Relaxed structures from a DFT study of a free-standing (101) film of 5 cation layers cut from tetragonal (P42/nmc) Hf0.5Zr0.5O2; indexed on a 3.6 × 3.6 × 5.2 Å cell, Hf and Zr in alternate planes, at +1.5% biaxial strain, bare

They can include metastable forms, forms that only their symmetry keeps from distorting, and reference structures, such as a clean host or a free molecule. Many lattices were held, and may come from another functional. Learned potentials proposed many of the starting structures, and made any amorphous part.

A bulk crystal (Hf0.5Zr0.5O2), relaxed in r2SCAN+rVV10 with the lattice of the film's plane held:
{"group": "Pm", "cell": {"a": 3.556, "b": 3.633, "c": 5.203, "beta": 91.75}, "sites": [["Hf", "1a", 0.9881, 0, 0.4985], ["O", "1a", 0.4986, 0, 0.6971], ["O", "1a", 0.5041, 0, 0.198], ["O", "1b", 0.0029, 0.5, 0.3055], ["O", "1b", 0.9983, 0.5, 0.7997], ["Zr", "1b", 0.508, 0.5, 0.0011]]}

A film (10 Hf, 40 O and 10 Zr atoms), relaxed in r2SCAN+rVV10:
60
Lattice="7.2668 0 0 3.6334 6.3915 0 0 0 27.6" pbc="T T F"
O 4.21 6.198 7.02
O 3.691 0.316 7.08
O 8.964 3.779 7.146
O 5.501 3.629 7.526
Hf 3.472 4.549 7.876
Hf 7.332 4.757 7.912
Zr 1.749 1.144 8.002
Zr 5.178 1.533 8.081
O 3.415 2.441 8.608
O 7.199 1.825 8.652
O 9.147 5.901 8.673
O 5.933 5.934 9.073
O 7.721 4.144 9.83
O 3.699 4.629 9.905
O 5.206 1.6 10.207
O 1.797 1.646 10.519
Hf 7.098 2.43 10.742
Hf 3.524 2.744 10.833
Zr 9.004 5.681 10.797
Zr 5.271 5.829 11.008
O 7.078 0.328 11.481
O 5.486 3.817 11.567
O 7.23 6.173 11.593
O 9.456 3.982 11.856
O 3.886 2.171 12.761
O 7.34 2.509 12.815
O 5.285 6.008 13.199
O 9.089 6.011 13.412
Hf 3.549 0.406 13.698
Zr 5.443 3.624 13.712
Hf 7.176 0.659 13.773
Zr 8.984 3.766 13.868
O 7.173 4.623 14.342
O 3.659 4.286 14.405
O 1.802 1.798 14.6
O 5.652 1.87 14.676
O 7.199 0.244 15.795
O 3.672 0.405 15.76
O 9.04 4.059 16.1
O 5.549 3.892 16.156
Hf 3.745 4.749 16.525
Zr 1.93 1.561 16.687
Hf 7.263 4.928 16.706
Zr 5.477 1.631 16.768
O 3.645 2.586 17.215
O 7.381 2.335 17.342
O 5.491 6.075 17.458
O 8.767 6.205 17.689
O 3.539 4.8 18.542
O 7.028 4.507 18.715
O 2.004 1.75 18.957
O 5.439 2.074 18.989
Hf 7.47 2.589 19.407
Hf 3.661 3.043 19.467
Zr 5.491 5.863 19.613
Zr 9.045 5.913 19.673
O 7.238 0.56 20.147
O 9.048 3.904 20.286
O 3.655 0.187 20.371
O 4.931 4.205 20.58

A film (10 Hf, 40 O and 10 Zr atoms), relaxed in r2SCAN+rVV10:
60
Lattice="7.2668 0 0 3.6334 6.3915 0 0 0 27.6" pbc="T T F"
O 3.17 0.009 7.008
O 9.107 4.007 7.279
O 7.205 0.206 7.353
O 5.45 3.653 7.407
Hf 3.65 4.598 7.936
Hf 7.315 4.699 8.023
Zr 1.882 1.144 8.074
Zr 5.635 1.569 8.159
O 3.633 2.211 8.593
O 7.424 2.437 8.621
O 8.715 6.09 8.913
O 5.399 5.755 9.003
O 3.346 4.413 9.904
O 7.263 4.468 10.151
O 1.857 1.598 10.338
O 5.551 1.821 10.277
Hf 3.663 2.588 10.83
Hf 7.408 2.569 10.864
Zr 9.074 5.683 10.906
Zr 5.545 5.786 11.041
O 7.256 0.151 11.484
O 3.697 0.3 11.516
O 9.093 3.776 11.776
O 5.251 3.893 11.753
O 7.239 2.345 12.903
O 3.636 2.382 12.933
O 9.044 5.96 13.234
O 5.47 6.089 13.255
Hf 7.201 0.454 13.724
Hf 3.653 0.539 13.805
Zr 5.369 3.603 13.803
Zr 9.082 3.669 13.861
O 3.62 4.584 14.346
O 7.195 4.464 14.37
O 5.447 1.726 14.642
O 1.928 1.808 14.721
O 7.294 0.338 15.782
O 3.794 0.238 15.864
O 5.319 3.833 16.098
O 9.066 4.069 16.128
Hf 7.118 4.726 16.541
Zr 1.683 1.513 16.74
Hf 3.599 4.869 16.709
Zr 5.399 1.577 16.777
O 7.231 2.561 17.22
O 3.509 2.336 17.354
O 5.446 5.999 17.47
O 9.466 6.199 17.728
O 7.409 4.763 18.551
O 3.876 4.472 18.734
O 1.623 1.701 18.97
O 5.457 2.051 19.006
Hf 3.432 2.554 19.423
Hf 7.241 3.008 19.474
Zr 5.408 5.824 19.631
Zr 9.133 5.865 19.694
O 3.667 0.522 20.151
O 9.13 3.852 20.308
O 7.253 0.141 20.403
O 5.987 4.176 20.592

A film (10 Hf, 40 O and 10 Zr atoms), relaxed in r2SCAN+rVV10:
60
Lattice="7.2668 0 0 3.6334 6.3915 0 0 0 27.6" pbc="T T F"
O 4.017 0.056 7.018
O 7.324 0.196 7.309
O 5.419 3.957 7.31
O 9.075 3.672 7.397
Hf 3.608 4.615 7.937
Hf 7.222 4.705 8.01
Zr 5.359 1.193 8.057
Zr 1.643 1.542 8.137
O 3.617 2.234 8.597
O 7.13 2.4 8.61
O 5.764 6.061 8.91
O 9.107 5.79 8.958
O 3.826 4.452 9.934
O 7.285 4.449 10.109
O 5.397 1.617 10.312
O 1.73 1.797 10.277
Hf 3.596 2.594 10.839
Hf 7.133 2.557 10.834
Zr 5.444 5.709 10.915
Zr 9.038 5.746 10.995
O 3.601 0.239 11.495
O 7.264 0.208 11.476
O 5.435 3.789 11.745
O 9.272 3.877 11.768
O 3.633 2.34 12.924
O 7.306 2.394 12.888
O 5.446 6.022 13.224
O 9.093 6.029 13.24
Hf 3.633 0.482 13.739
Hf 7.276 0.521 13.767
Zr 5.514 3.625 13.815
Zr 9.116 3.659 13.832
O 7.295 4.554 14.338
O 3.695 4.497 14.365
O 1.75 1.77 14.681
O 5.495 1.765 14.651
O 3.628 0.335 15.791
O 7.149 0.254 15.836
O 5.566 3.871 16.103
O 9.112 4.035 16.112
Hf 3.769 4.751 16.548
Zr 1.953 1.522 16.731
Hf 7.316 4.858 16.697
Zr 5.509 1.583 16.759
O 3.68 2.553 17.219
O 7.394 2.358 17.336
O 5.465 6.018 17.479
O 8.771 6.175 17.693
O 3.525 4.752 18.561
O 7.056 4.489 18.724
O 2.009 1.723 18.957
O 5.461 2.043 18.993
Hf 7.476 2.568 19.417
Hf 3.681 2.993 19.473
Zr 5.495 5.829 19.625
Zr 9.046 5.865 19.677
O 7.249 0.521 20.144
O 9.051 3.862 20.309
O 3.662 0.173 20.371
O 4.955 4.162 20.582

A film (10 Hf, 40 O and 10 Zr atoms), relaxed in r2SCAN+rVV10:
60
Lattice="7.2668 0 0 3.6334 6.3915 0 0 0 27.7" pbc="T T F"
O 3.683 0.896 6.978
O 10.433 6.275 7.227
O 5.559 3.631 7.297
O 9.195 3.648 7.61
Zr 5.42 1.175 7.964
Hf 3.842 4.566 7.998
Zr 2.192 1.569 8.195
Hf 7.254 4.278 8.243
O 7.363 2.159 8.66
O 5.579 5.857 8.705
O 3.875 2.473 8.927
O 8.446 5.938 9.098
O 3.561 4.725 9.993
O 6.802 4.111 10.156
O 2.02 1.553 10.365
O 5.483 1.626 10.735
Zr 5.535 5.731 10.87
Hf 7.436 2.35 10.976
Hf 3.712 2.808 11.014
Zr 9.193 5.865 11.085
O 0.171 0.28 11.636
O 9.09 3.816 11.709
O 7.267 6.208 11.753
O 5.017 4.056 11.992
O 3.443 2.23 12.978
O 7.192 2.478 12.976
O 9.205 6.007 13.316
O 5.453 6.044 13.634
Hf 3.723 0.423 13.881
Hf 7.327 0.609 13.927
Zr 9.12 3.676 13.909
Zr 5.461 3.733 13.982
O 7.306 4.562 14.48
O 3.607 4.437 14.564
O 5.425 1.794 14.749
O 1.627 1.894 14.838
O 7.215 0.328 15.948
O 3.697 0.33 15.96
O 5.417 3.93 16.23
O 9.06 4.051 16.295
Hf 7.199 4.821 16.719
Hf 3.606 4.849 16.832
Zr 1.699 1.571 16.877
Zr 5.417 1.607 16.886
O 7.222 2.563 17.392
O 3.533 2.424 17.455
O 5.422 6.067 17.628
O 9.303 6.171 17.809
O 7.323 4.768 18.732
O 3.834 4.535 18.87
O 1.657 1.779 19.09
O 5.432 2.049 19.123
Hf 3.439 2.617 19.56
Hf 7.208 2.99 19.625
Zr 5.417 5.854 19.761
Zr 9.113 5.903 19.813
O 3.647 0.547 20.293
O 7.236 0.256 20.467
O 9.11 3.909 20.453
O 5.902 4.16 20.722

A film (10 Hf, 40 O and 10 Zr atoms), relaxed in r2SCAN+rVV10:
60
Lattice="7.2668 0 0 3.6334 6.3915 0 0 0 27.8" pbc="T T F"
O 6.662 6.121 7.006
O 9.056 4.091 7.301
O 5.553 3.512 7.444
O 7.162 0.084 7.477
Hf 3.654 4.339 7.966
Zr 1.856 0.917 8.072
O 3.579 2.141 8.117
Hf 7.289 4.569 8.117
Zr 5.618 1.499 8.197
O 7.492 2.331 8.718
O 5.361 5.545 9.105
O 8.536 6.106 9.095
O 3.175 4.119 9.904
O 5.454 2.069 10.24
O 2.055 1.472 10.331
O 7.225 4.352 10.378
Hf 7.479 2.342 10.845
Zr 9.142 5.496 10.931
O 7.259 0.165 11.093
Hf 3.68 2.513 11.143
Zr 5.64 5.762 11.098
O 3.866 0.289 11.678
O 9.076 3.552 11.939
O 4.932 4.053 12.024
O 6.826 2.125 12.841
O 1.824 0.078 13.216
O 3.602 2.322 13.287
O 9.326 5.874 13.291
Hf 3.84 0.311 13.816
Zr 5.54 3.451 13.891
Zr 9.27 3.764 13.984
O 7.269 4.549 13.98
Hf 7.33 0.533 14.055
O 3.869 4.635 14.582
O 5.416 1.548 14.903
O 1.325 2.077 14.978
O 3.202 0.104 15.796
O 9.09 4.481 16.111
O 7.249 0.327 16.21
O 5.723 3.846 16.202
Hf 3.847 4.705 16.695
Zr 1.932 1.416 16.84
Zr 5.631 1.746 16.957
O 3.653 2.554 16.971
Hf 7.348 4.891 17.001
O 7.526 2.611 17.553
O 5.407 5.891 17.828
O 4.921 0.063 17.935
O 3.154 4.595 18.636
O 2.102 1.766 19.088
O 5.472 2.431 19.094
O 7.216 4.66 19.107
Hf 7.56 2.639 19.604
Hf 3.676 3.093 19.816
Zr 9.008 5.832 19.844
Zr 5.612 6.032 19.878
O 7.219 0.623 20.174
O 3.761 0.399 20.647
O 9.041 3.821 20.667
O 4.805 4.448 20.794
